Relaxed point defects in Nb3AlC (Cmcm)

Each is one defect in a periodic cell, named by the atoms that it adds and removes. Nearby atoms may have rearranged, and its site needn't be the most stable one. Unless it was free, the lattice is the bulk crystal's, which may come from another functional.

Co in place of one Al atom (Al11C12CoNb36, net moment 0.7 μB), relaxed in PBEsol:
60
Lattice="-9.6636 0 0 0 -10.8074 0 4.8318 5.4037 8.4926" pbc="T T T"
C -8.055 -5.391 0.01
C -1.608 -5.391 0.01
C -6.452 -0.016 0.005
C -3.211 -0.016 0.005
C 0 -0.005 0.008
Nb -6.446 -6.815 0.381
Nb -3.218 -6.815 0.381
Nb 0 -6.805 0.397
Nb -8.089 -1.433 0.432
Nb -4.832 -1.416 0.381
Nb -1.575 -1.433 0.432
Al -8.047 -8.151 2.123
Al -1.617 -8.151 2.123
Al -4.832 -8.141 2.123
Nb -4.832 -4.91 2.123
Nb -8.094 -4.85 2.123
Nb -1.569 -4.85 2.123
Co 0 -2.763 2.123
Al -6.436 -2.748 2.123
Al -3.228 -2.748 2.123
Nb -6.441 0.482 2.123
Nb -3.223 0.482 2.123
Nb 0 0.51 2.123
Nb 0 -6.805 3.85
Nb -1.575 -1.433 3.814
Nb 1.575 -1.433 3.814
Nb -6.446 -6.815 3.865
Nb -3.218 -6.815 3.865
Nb -4.832 -1.416 3.865
C -1.608 -5.391 4.236
C 1.608 -5.391 4.236
C -6.452 -0.016 4.241
C -3.211 -0.016 4.241
C 0 -0.005 4.239
C -4.832 -5.403 4.251
Nb -6.443 -3.988 4.631
Nb -3.22 -3.988 4.631
Nb 0 -3.981 4.61
Nb -4.832 1.406 4.619
Nb -1.615 1.403 4.634
Nb 1.615 1.403 4.634
Nb -4.832 -5.896 6.374
Nb -1.613 -5.893 6.369
Nb 1.613 -5.893 6.369
Al -4.832 -2.657 6.375
Al -1.604 -2.662 6.365
Al 1.604 -2.662 6.365
Nb -3.218 -0.489 6.37
Nb 0 -0.492 6.365
Nb 3.218 -0.489 6.37
Al -3.228 2.741 6.374
Al 0 2.746 6.364
Al 3.228 2.741 6.374
Nb -3.217 -4.001 8.105
Nb 0 -3.998 8.12
Nb 3.217 -4.001 8.105
Nb -4.832 1.423 8.129
Nb -1.612 1.416 8.107
Nb 1.612 1.416 8.107
C 0 0.001 8.488
